Relaxed crystal structures

Ni2(SO4)3 (R-3), relaxed in r2SCAN+U:
{"group": "R-3", "cell": {"a": 8.071, "c": 22.181}, "sites": [["Ni", "6c", 0, 0, 0.1417], ["Ni", "6c", 0, 0, 0.3451], ["S", "18f", 0.0079, 0.2955, 0.2509], ["O", "18f", 0.0178, 0.2166, 0.193], ["O", "18f", 0.0457, 0.8293, 0.0849], ["O", "18f", 0.0884, 0.8588, 0.7022], ["O", "18f", 0.0987, 0.8708, 0.3981]]}

NiO2 (I4/m), relaxed in r2SCAN+U:
{"group": "I4/m", "cell": {"a": 9.407, "c": 2.803}, "sites": [["Ni", "8h", 0.3492, 0.1682, 0], ["O", "8h", 0.1539, 0.2001, 0], ["O", "8h", 0.5446, 0.1703, 0]]}

GeO2 (I4/m), relaxed in r2SCAN+U:
{"group": "I4/m", "cell": {"a": 9.753, "c": 2.864}, "sites": [["Ge", "8h", 0.3506, 0.169, 0], ["O", "8h", 0.1544, 0.2051, 0], ["O", "8h", 0.5421, 0.1617, 0]]}

Ni5O4(SO4) (R-3m), relaxed in r2SCAN+U:
{"group": "R-3m", "cell": {"a": 5.892, "c": 27.374}, "sites": [["Ni", "3a", 0, 0, 0], ["Ni", "9e", 0.5, 0, 0], ["Ni", "18h", 0.1626, 0.8374, 0.0849], ["S", "6c", 0, 0, 0.19], ["O", "6c", 0, 0, 0.3808], ["O", "18h", 0.8383, 0.1617, 0.0431], ["O", "18h", 0.528, 0.472, 0.1283], ["O", "6c", 0, 0, 0.1338]]}

Ni2O3 (P21/m), relaxed in r2SCAN+U:
{"group": "P2_1/m", "cell": {"a": 5.16, "b": 2.858, "c": 6.899, "beta": 96.37}, "sites": [["Ni", "2e", 0.7399, 0.25, 0.9707], ["Ni", "2e", 0.9197, 0.75, 0.3305], ["O", "2e", 0.0654, 0.25, 0.1768], ["O", "2e", 0.6345, 0.75, 0.1373], ["O", "2e", 0.1999, 0.75, 0.5262]]}

Ni2O3 (C2/m), relaxed in r2SCAN+U:
{"group": "C2/m", "cell": {"a": 4.986, "b": 8.36, "c": 5.076, "beta": 110.49}, "sites": [["Ni", "2a", 0, 0, 0], ["Ni", "2d", 0, 0.5, 0.5], ["Ni", "4g", 0, 0.3307, 0], ["O", "4i", 0.7065, 0, 0.2181], ["O", "8j", 0.2616, 0.1711, 0.2107]]}

Ni5O8 (R-3m), relaxed in r2SCAN+U:
{"group": "R-3m", "cell": {"a": 5.65, "c": 14.461}, "sites": [["Ni", "3a", 0, 0, 0], ["Ni", "3b", 0, 0, 0.5], ["Ni", "9e", 0.5, 0, 0], ["O", "18h", 0.1796, 0.8204, 0.0694], ["O", "6c", 0, 0, 0.2678]]}

Ni5O8 (P63mc), relaxed in r2SCAN+U:
{"group": "P6_3mc", "cell": {"a": 5.638, "c": 9.976}, "sites": [["Ni", "2a", 0, 0, 0], ["Ni", "2b", "1/3", "2/3", 0.2404], ["Ni", "6c", 0.4997, 0.5003, 0.4994], ["O", "2b", "1/3", "2/3", 0.5947], ["O", "2b", "1/3", "2/3", 0.9045], ["O", "6c", 0.1794, 0.8206, 0.3995], ["O", "6c", 0.1803, 0.8197, 0.1013]]}

Ni5O8 (C2/m), relaxed in r2SCAN+U:
{"group": "C2/m", "cell": {"a": 9.766, "b": 5.653, "c": 14.547, "beta": 93.08}, "sites": [["Ni", "2a", 0, 0, 0], ["Ni", "2b", 0, 0.5, 0], ["Ni", "4e", 0.25, 0.25, 0], ["Ni", "2d", 0, 0.5, 0.5], ["Ni", "4i", 0.6807, 0, 0.1651], ["Ni", "4i", 0.1615, 0, 0.3363], ["Ni", "4i", 0.6632, 0, 0.3391], ["Ni", "8j", 0.4134, 0.2533, 0.331], ["O", "4i", 0.8262, 0, 0.0691], ["O", "8j", 0.0954, 0.27, 0.0693], ["O", "4i", 0.3384, 0, 0.0653], ["O", "4i", 0.3467, 0, 0.3996], ["O", "8j", 0.0756, 0.2695, 0.4052], ["O", "4i", 0.8384, 0, 0.3989], ["O", "4i", 0.9834, 0, 0.2666], ["O", "8j", 0.2419, 0.2712, 0.2657], ["O", "4i", 0.4979, 0, 0.2664]]}

Ni5O8 (P63mc), relaxed in r2SCAN+U:
{"group": "P6_3mc", "cell": {"a": 5.6, "c": 9.164}, "sites": [["Ni", "2b", "1/3", "2/3", 0.931], ["Ni", "2b", "1/3", "2/3", 0.528], ["Ni", "6c", 0.1647, 0.8353, 0.2464], ["O", "2a", 0, 0, 0.3474], ["O", "2b", "1/3", "2/3", 0.1453], ["O", "6c", 0.4837, 0.5163, 0.3658], ["O", "6c", 0.1578, 0.8422, 0.6377]]}

Ni5O8 (Imm2), relaxed in r2SCAN+U:
{"group": "Imm2", "cell": {"a": 5.572, "b": 5.715, "c": 8.225}, "sites": [["Ni", "2a", 0, 0, 0], ["Ni", "4c", 0.2448, 0, 0.3738], ["Ni", "4d", 0, 0.2475, 0.6196], ["O", "4c", 0.2205, 0, 0.597], ["O", "4c", 0.2747, 0, 0.1435], ["O", "4d", 0, 0.2144, 0.3714], ["O", "4d", 0, 0.2824, 0.873]]}
